Relaxed structures from a DFT study of the reaction SiH2Cl* → SiH2* + Cl* (decomposition of an adsorbed fragment; the group's Cl moves to a surface Si atom that is three or more bonds from its site, and its Si atom bonds to a surface Ge atom that is two bonds from its site) at the two atoms of one dimer (Si-SiH2Cl and Si-Cl) on otherwise clean Si0.5Ge0.5(001)-2×1, strained to the lattice of Si (−2.0%)

They can include metastable forms and reference structures, such as a clean host or a free molecule. Learned potentials proposed many of the starting structures, and made any amorphous part.

A slab (Cl2Ge55H34Si58), relaxed in r2SCAN+rVV10 with the first 64 atoms held:
149
Lattice="15.3748 0 0 0 15.3748 0 0 0 25" pbc="T T F"
H 1.922 0.803 6.033
H 5.766 0.766 6
H 9.609 0.803 6.033
H 13.453 0.766 6
H 1.922 3.04 6.033
H 9.609 3.04 6.033
H 5.766 3.078 6
H 13.453 3.078 6
H 1.922 4.647 6.033
H 5.766 4.647 6.033
H 9.609 4.61 6
H 13.453 4.61 6
H 1.922 6.884 6.033
H 5.766 6.884 6.033
H 9.609 6.922 6
H 13.453 6.922 6
H 1.922 8.453 6
H 5.766 8.453 6
H 9.609 8.453 6
H 13.453 8.491 6.033
H 13.453 10.728 6.033
H 1.922 10.765 6
H 5.766 10.765 6
H 9.609 10.765 6
H 1.922 12.335 6.033
H 5.766 12.335 6.033
H 9.609 12.297 6
H 13.453 12.335 6.033
H 1.922 14.571 6.033
H 5.766 14.571 6.033
H 9.609 14.609 6
H 13.453 14.571 6.033
Si 1.922 1.922 7.018
Ge 5.766 1.922 7.018
Si 9.609 1.922 7.018
Ge 13.453 1.922 7.018
Si 1.922 5.766 7.018
Si 5.766 5.766 7.018
Ge 9.609 5.766 7.018
Ge 13.453 5.766 7.018
Ge 1.922 9.609 7.018
Ge 5.766 9.609 7.018
Ge 9.609 9.609 7.018
Si 13.453 9.609 7.018
Si 1.922 13.453 7.018
Si 5.766 13.453 7.018
Ge 9.609 13.453 7.018
Si 13.453 13.453 7.018
Si 0 1.922 8.424
Ge 3.844 1.922 8.424
Si 7.687 1.922 8.424
Ge 11.531 1.922 8.424
Ge 0 5.766 8.424
Si 3.844 5.766 8.424
Ge 7.687 5.766 8.424
Ge 11.531 5.766 8.424
Ge 0 9.609 8.424
Si 3.844 9.609 8.424
Si 7.687 9.609 8.424
Si 11.531 9.609 8.424
Ge 0 13.453 8.424
Ge 3.844 13.453 8.424
Si 7.687 13.453 8.424
Si 11.531 13.453 8.424
Si 7.667 0.003 9.802
Si 15.314 0.028 9.815
Ge 7.667 3.815 9.827
Si 11.625 3.832 9.805
Ge 15.343 3.813 9.841
Si 3.886 3.86 9.777
Ge 3.823 7.695 9.81
Ge 7.663 7.716 9.841
Ge 11.565 7.735 9.826
Si 15.356 7.69 9.82
Ge 3.881 11.5 9.844
Si 7.698 11.525 9.783
Si 11.537 11.524 9.799
Si 15.355 11.532 9.821
Ge 3.838 0.001 9.883
Ge 11.524 15.35 9.879
Si 1.845 0.025 11.148
Ge 1.984 3.812 11.149
Ge 9.686 3.766 11.108
Si 1.874 7.714 11.146
Si 9.622 7.763 11.135
Si 1.9 11.51 11.119
Si 9.6 11.507 11.135
Si 9.536 0.003 11.203
Ge 5.796 -0.001 11.342
Si 13.458 0.001 11.302
Ge 5.73 3.815 11.296
Si 13.453 3.821 11.296
Ge 5.725 7.713 11.32
Ge 13.49 7.728 11.311
Ge 5.843 11.515 11.316
Ge 13.454 11.54 11.29
Ge 9.762 5.785 12.358
Si 1.91 1.892 12.525
Ge 1.948 5.787 12.544
Si 1.891 9.627 12.468
Si 9.578 9.613 12.544
Ge 1.899 13.445 12.497
Si 9.578 13.421 12.483
Si 9.526 1.919 12.573
Si 13.439 1.92 12.683
Ge 13.546 5.745 12.74
Ge 5.735 5.76 12.736
Si 13.482 13.482 12.721
Si 13.462 9.634 12.767
Ge 5.786 13.431 12.829
Ge 5.729 1.926 12.854
Ge 5.756 9.607 12.85
Ge 7.889 5.763 13.791
Ge 0.033 1.864 14.049
Ge 11.448 1.983 14.025
Ge 11.51 5.787 14.043
Si 0.09 9.539 14.009
Si 3.66 9.7 14.032
Ge 11.457 13.308 14.014
Si 3.674 1.991 14.08
Si 0.119 5.912 14.121
Ge 11.424 9.668 14.059
Si 3.733 13.271 14.087
Si 7.835 13.516 14.094
Si 0.04 13.567 14.076
Ge 7.77 1.894 14.241
Ge 3.798 5.632 14.23
Si 7.785 9.519 14.17
Si 2.805 7.686 14.813
Si 0.939 11.559 14.784
Si 0.958 3.887 14.852
Si 8.749 11.524 14.888
Ge 2.844 15.306 14.891
Ge 10.494 15.33 14.903
Si 10.823 3.901 15.29
Si 8.447 7.515 15.31
Si 10.829 7.697 15.256
Ge 8.399 4.03 15.428
Si 0.58 7.761 15.528
Si 8.229 15.308 15.631
Ge 3.209 11.478 15.667
Ge 11.034 11.515 15.711
Ge 0.463 15.368 15.697
Ge 3.218 3.736 15.753
H 6.208 5.874 16.854
Si 7.699 5.877 16.899
Cl 11.711 3.822 17.165
Cl 11.587 7.726 17.191
H 8.136 5.922 18.322

A slab (Cl2Ge55H34Si58), relaxed in r2SCAN+rVV10 with the first 64 atoms held:
149
Lattice="15.3748 0 0 0 15.3748 0 0 0 25" pbc="T T F"
H 1.922 0.803 6.033
H 5.766 0.766 6
H 9.609 0.803 6.033
H 13.453 0.766 6
H 1.922 3.04 6.033
H 9.609 3.04 6.033
H 5.766 3.078 6
H 13.453 3.078 6
H 1.922 4.647 6.033
H 5.766 4.647 6.033
H 9.609 4.61 6
H 13.453 4.61 6
H 1.922 6.884 6.033
H 5.766 6.884 6.033
H 9.609 6.922 6
H 13.453 6.922 6
H 1.922 8.453 6
H 5.766 8.453 6
H 9.609 8.453 6
H 13.453 8.491 6.033
H 13.453 10.728 6.033
H 1.922 10.765 6
H 5.766 10.765 6
H 9.609 10.765 6
H 1.922 12.335 6.033
H 5.766 12.335 6.033
H 9.609 12.297 6
H 13.453 12.335 6.033
H 1.922 14.571 6.033
H 5.766 14.571 6.033
H 9.609 14.609 6
H 13.453 14.571 6.033
Si 1.922 1.922 7.018
Ge 5.766 1.922 7.018
Si 9.609 1.922 7.018
Ge 13.453 1.922 7.018
Si 1.922 5.766 7.018
Si 5.766 5.766 7.018
Ge 9.609 5.766 7.018
Ge 13.453 5.766 7.018
Ge 1.922 9.609 7.018
Ge 5.766 9.609 7.018
Ge 9.609 9.609 7.018
Si 13.453 9.609 7.018
Si 1.922 13.453 7.018
Si 5.766 13.453 7.018
Ge 9.609 13.453 7.018
Si 13.453 13.453 7.018
Si 0 1.922 8.424
Ge 3.844 1.922 8.424
Si 7.687 1.922 8.424
Ge 11.531 1.922 8.424
Ge 0 5.766 8.424
Si 3.844 5.766 8.424
Ge 7.687 5.766 8.424
Ge 11.531 5.766 8.424
Ge 0 9.609 8.424
Si 3.844 9.609 8.424
Si 7.687 9.609 8.424
Si 11.531 9.609 8.424
Ge 0 13.453 8.424
Ge 3.844 13.453 8.424
Si 7.687 13.453 8.424
Si 11.531 13.453 8.424
Si 7.663 -0.001 9.797
Si 15.316 0.03 9.814
Ge 7.673 3.817 9.843
Ge 15.319 3.816 9.849
Si 3.894 3.871 9.797
Si 11.581 3.853 9.849
Ge 3.825 7.682 9.812
Ge 7.662 7.713 9.84
Ge 11.562 7.705 9.828
Si 15.357 7.683 9.82
Si 0.003 11.534 9.813
Ge 3.878 11.509 9.829
Si 7.699 11.529 9.767
Si 11.577 11.543 9.761
Ge 11.527 15.338 9.875
Ge 3.836 15.37 9.881
Si 9.644 11.559 11.047
Si 1.845 0.028 11.149
Ge 1.971 3.813 11.144
Si 1.875 7.714 11.145
Si 9.618 7.693 11.136
Si 1.914 11.512 11.122
Ge 9.643 3.826 11.213
Si 9.536 15.335 11.188
Si 13.459 0.015 11.298
Ge 5.752 3.846 11.335
Si 13.428 3.835 11.324
Ge 5.728 7.684 11.323
Ge 13.491 7.696 11.31
Ge 5.83 11.543 11.283
Ge 13.476 11.552 11.261
Ge 5.792 15.356 11.338
Si 9.709 9.643 12.334
Si 1.915 1.896 12.524
Si 9.582 1.863 12.545
Ge 1.903 5.785 12.539
Si 1.932 9.627 12.47
Ge 1.893 13.448 12.499
Si 9.511 13.389 12.495
Ge 9.593 5.827 12.594
Si 13.427 1.922 12.7
Si 13.545 9.635 12.704
Si 13.504 13.485 12.696
Ge 5.711 1.915 12.826
Ge 13.462 5.749 12.809
Ge 5.751 5.777 12.842
Ge 5.751 9.62 12.762
Ge 5.798 13.426 12.853
Si 7.914 9.643 13.757
Ge 11.51 9.572 13.924
Ge 11.448 13.436 13.922
Ge 0.035 1.875 14.042
Si 0.129 9.548 13.997
Si 3.703 9.702 14.038
Ge 7.776 1.778 14.142
Si 3.674 1.994 14.087
Ge 11.458 2.069 14.085
Si 0.083 5.924 14.132
Si 3.731 13.273 14.081
Si 0.038 13.577 14.084
Ge 3.742 5.632 14.22
Ge 11.424 5.723 14.18
Si 7.825 13.435 14.175
Ge 7.741 5.919 14.277
Si 2.802 7.702 14.815
Si 0.95 11.572 14.786
Ge 10.489 0.026 14.923
Si 0.945 3.901 14.853
Ge 2.842 15.306 14.889
Ge 8.75 3.834 15.035
Ge 10.783 11.491 15.21
Si 10.838 7.748 15.282
Si 8.457 7.997 15.328
Si 8.35 11.37 15.27
Si 0.579 7.778 15.53
Si 8.214 15.279 15.64
Ge 0.462 0.008 15.698
Si 11.052 3.853 15.67
Ge 3.224 11.484 15.666
Ge 3.202 3.741 15.758
H 6.178 9.641 16.779
Si 7.668 9.688 16.835
Cl 11.62 7.866 17.198
Cl 11.665 11.626 17.206
H 8.097 9.72 18.259

A slab (Cl2Ge55H36Si58), relaxed in r2SCAN+rVV10 with the first 64 atoms held:
151
Lattice="15.3748 0 0 0 15.3748 0 0 0 25" pbc="T T F"
H 1.922 0.803 6.033
H 5.766 0.766 6
H 9.609 0.803 6.033
H 13.453 0.766 6
H 1.922 3.04 6.033
H 9.609 3.04 6.033
H 5.766 3.078 6
H 13.453 3.078 6
H 1.922 4.647 6.033
H 5.766 4.647 6.033
H 9.609 4.61 6
H 13.453 4.61 6
H 1.922 6.884 6.033
H 5.766 6.884 6.033
H 9.609 6.921 6
H 13.453 6.921 6
H 1.922 8.453 6
H 5.766 8.453 6
H 9.609 8.453 6
H 13.453 8.491 6.033
H 13.453 10.728 6.033
H 1.922 10.765 6
H 5.766 10.765 6
H 9.609 10.765 6
H 1.922 12.335 6.033
H 5.766 12.335 6.033
H 9.609 12.297 6
H 13.453 12.335 6.033
H 1.922 14.571 6.033
H 5.766 14.571 6.033
H 9.609 14.609 6
H 13.453 14.571 6.033
Si 1.922 1.922 7.018
Ge 5.766 1.922 7.018
Si 9.609 1.922 7.018
Ge 13.453 1.922 7.018
Si 1.922 5.766 7.018
Si 5.766 5.766 7.018
Ge 9.609 5.766 7.018
Ge 13.453 5.766 7.018
Ge 1.922 9.609 7.018
Ge 5.766 9.609 7.018
Ge 9.609 9.609 7.018
Si 13.453 9.609 7.018
Si 1.922 13.453 7.018
Si 5.766 13.453 7.018
Ge 9.609 13.453 7.018
Si 13.453 13.453 7.018
Si 0 1.922 8.424
Ge 3.844 1.922 8.424
Si 7.687 1.922 8.424
Ge 11.531 1.922 8.424
Ge 0 5.766 8.424
Si 3.844 5.766 8.424
Ge 7.687 5.766 8.424
Ge 11.531 5.766 8.424
Ge 0 9.609 8.424
Si 3.844 9.609 8.424
Si 7.687 9.609 8.424
Si 11.531 9.609 8.424
Ge 0 13.453 8.424
Ge 3.844 13.453 8.424
Si 7.687 13.453 8.424
Si 11.531 13.453 8.424
Si 15.317 0.026 9.812
Ge 7.661 3.82 9.839
Ge 15.32 3.816 9.848
Si 3.892 3.87 9.795
Si 11.575 3.854 9.843
Ge 3.831 7.682 9.812
Ge 7.67 7.709 9.844
Ge 11.565 7.704 9.826
Si 15.363 7.684 9.817
Si 0 11.536 9.815
Ge 3.878 11.51 9.828
Si 7.699 11.532 9.766
Si 11.576 11.544 9.761
Si 7.667 15.372 9.801
Ge 11.523 15.338 9.876
Ge 3.84 15.369 9.882
Si 9.644 11.567 11.047
Si 1.846 0.027 11.147
Ge 1.97 3.813 11.146
Si 1.88 7.714 11.143
Si 9.63 7.684 11.144
Si 1.913 11.512 11.122
Ge 9.634 3.84 11.197
Si 9.539 15.339 11.2
Si 13.459 0.002 11.293
Ge 5.743 3.844 11.336
Si 13.422 3.833 11.314
Ge 5.733 7.679 11.326
Ge 13.496 7.706 11.301
Ge 5.83 11.542 11.283
Ge 13.473 11.552 11.267
Ge 5.795 15.356 11.341
Si 9.703 9.645 12.32
Si 1.911 1.894 12.524
Si 9.544 1.889 12.523
Ge 1.904 5.787 12.539
Si 1.93 9.626 12.469
Ge 1.897 13.447 12.498
Si 9.52 13.39 12.513
Ge 9.569 5.823 12.598
Si 13.439 1.915 12.678
Si 13.535 9.635 12.708
Si 13.492 13.482 12.711
Ge 5.716 1.912 12.829
Ge 5.754 5.775 12.845
Ge 13.481 5.754 12.785
Ge 5.752 9.62 12.76
Ge 5.802 13.422 12.854
Si 7.917 9.634 13.75
Ge 11.485 9.597 13.911
Ge 0.031 1.872 14.042
Ge 11.444 1.972 14.008
Si 0.125 9.55 13.995
Si 3.704 9.696 14.035
Ge 11.445 13.392 13.971
Ge 7.786 1.837 14.136
Si 3.674 1.989 14.082
Ge 11.446 5.8 14.14
Si 0.085 5.927 14.131
Si 3.735 13.269 14.084
Si 0.04 13.579 14.082
Ge 3.745 5.628 14.22
Si 7.828 13.415 14.185
Ge 7.756 5.865 14.257
Si 2.804 7.696 14.816
Si 0.954 11.573 14.778
Si 0.938 3.901 14.851
Ge 2.845 15.302 14.89
Ge 10.438 15.355 14.927
Si 10.823 3.848 15.33
Si 10.799 7.786 15.271
Si 8.411 7.966 15.314
Si 8.38 11.351 15.27
Ge 10.807 11.459 15.287
Ge 8.394 3.821 15.433
Si 0.579 7.781 15.529
Si 8.173 15.3 15.61
Ge 0.463 0.007 15.697
Ge 3.224 11.478 15.663
Ge 3.195 3.735 15.753
H 6.135 9.643 16.711
H 11.446 11.47 16.68
Si 7.625 9.673 16.804
H 7.923 3.763 16.892
Cl 11.7 3.725 17.207
Cl 11.596 7.959 17.183
H 8.007 9.689 18.243

A slab (Cl2Ge55H34Si58), relaxed in r2SCAN+rVV10 with the first 64 atoms held:
149
Lattice="15.3748 0 0 0 15.3748 0 0 0 25" pbc="T T F"
H 1.922 0.803 6.033
H 5.766 0.766 6
H 9.609 0.803 6.033
H 13.453 0.766 6
H 1.922 3.04 6.033
H 9.609 3.04 6.033
H 5.766 3.078 6
H 13.453 3.078 6
H 1.922 4.647 6.033
H 5.766 4.647 6.033
H 9.609 4.61 6
H 13.453 4.61 6
H 1.922 6.884 6.033
H 5.766 6.884 6.033
H 9.609 6.921 6
H 13.453 6.921 6
H 1.922 8.453 6
H 5.766 8.453 6
H 9.609 8.453 6
H 13.453 8.491 6.033
H 13.453 10.728 6.033
H 1.922 10.765 6
H 5.766 10.765 6
H 9.609 10.765 6
H 1.922 12.335 6.033
H 5.766 12.335 6.033
H 9.609 12.297 6
H 13.453 12.335 6.033
H 1.922 14.571 6.033
H 5.766 14.571 6.033
H 9.609 14.609 6
H 13.453 14.571 6.033
Si 1.922 1.922 7.018
Ge 5.766 1.922 7.018
Si 9.609 1.922 7.018
Ge 13.453 1.922 7.018
Si 1.922 5.766 7.018
Si 5.766 5.766 7.018
Ge 9.609 5.766 7.018
Ge 13.453 5.766 7.018
Ge 1.922 9.609 7.018
Ge 5.766 9.609 7.018
Ge 9.609 9.609 7.018
Si 13.453 9.609 7.018
Si 1.922 13.453 7.018
Si 5.766 13.453 7.018
Ge 9.609 13.453 7.018
Si 13.453 13.453 7.018
Si 0 1.922 8.424
Ge 3.844 1.922 8.424
Si 7.687 1.922 8.424
Ge 11.531 1.922 8.424
Ge 0 5.766 8.424
Si 3.844 5.766 8.424
Ge 7.687 5.766 8.424
Ge 11.531 5.766 8.424
Ge 0 9.609 8.424
Si 3.844 9.609 8.424
Si 7.687 9.609 8.424
Si 11.531 9.609 8.424
Ge 0 13.453 8.424
Ge 3.844 13.453 8.424
Si 7.687 13.453 8.424
Si 11.531 13.453 8.424
Si 15.318 0.026 9.81
Ge 7.66 3.82 9.84
Ge 15.319 3.816 9.848
Si 3.891 3.87 9.795
Si 11.574 3.853 9.845
Ge 3.829 7.681 9.809
Ge 7.67 7.709 9.845
Ge 11.565 7.704 9.826
Si 15.364 7.684 9.815
Si 0.001 11.535 9.814
Ge 3.878 11.51 9.828
Si 7.7 11.532 9.768
Si 11.578 11.544 9.761
Si 7.669 15.373 9.803
Ge 11.522 15.338 9.878
Ge 3.839 15.37 9.881
Si 9.647 11.57 11.048
Si 1.846 0.028 11.146
Ge 1.969 3.814 11.145
Si 1.879 7.714 11.143
Si 9.631 7.685 11.145
Si 1.914 11.512 11.121
Ge 9.631 3.838 11.202
Si 9.538 15.338 11.209
Si 13.461 0.002 11.29
Ge 5.742 3.844 11.338
Si 13.422 3.833 11.314
Ge 5.729 7.678 11.322
Ge 13.498 7.704 11.299
Ge 5.828 11.541 11.283
Ge 13.475 11.553 11.265
Ge 5.794 15.355 11.34
Si 9.7 9.649 12.32
Si 1.91 1.894 12.523
Si 9.551 1.892 12.535
Ge 1.903 5.787 12.539
Si 1.929 9.626 12.468
Ge 1.896 13.448 12.496
Si 9.516 13.384 12.524
Ge 9.574 5.818 12.604
Si 13.441 1.913 12.676
Si 13.537 9.634 12.705
Si 13.497 13.483 12.707
Ge 5.713 1.91 12.829
Ge 5.751 5.776 12.845
Ge 13.481 5.755 12.785
Ge 5.748 9.616 12.756
Ge 5.798 13.423 12.853
Si 7.91 9.633 13.745
Ge 11.493 9.593 13.91
Ge 0.031 1.872 14.042
Ge 11.455 1.974 14.016
Si 0.124 9.549 13.995
Si 3.702 9.695 14.033
Ge 11.457 13.389 13.974
Ge 7.776 1.833 14.143
Si 3.672 1.988 14.081
Ge 11.451 5.799 14.147
Si 0.085 5.927 14.131
Si 3.732 13.269 14.082
Si 0.041 13.579 14.081
Ge 3.743 5.627 14.22
Si 7.819 13.411 14.186
Ge 7.749 5.87 14.258
Si 2.801 7.695 14.815
Si 0.952 11.572 14.779
Si 0.937 3.9 14.852
Ge 2.842 15.302 14.889
Ge 10.448 15.355 14.918
Si 10.82 3.849 15.333
Si 10.799 7.787 15.27
Si 8.412 7.967 15.31
Si 8.356 11.347 15.268
Ge 10.802 11.458 15.298
Ge 8.381 3.823 15.453
Si 0.576 7.78 15.531
Si 8.181 15.293 15.601
Ge 0.461 0.007 15.698
Ge 3.222 11.477 15.661
Ge 3.194 3.735 15.753
H 6.124 9.623 16.719
Si 7.614 9.666 16.803
Cl 11.716 3.728 17.202
Cl 11.594 7.967 17.181
H 8.008 9.683 18.239
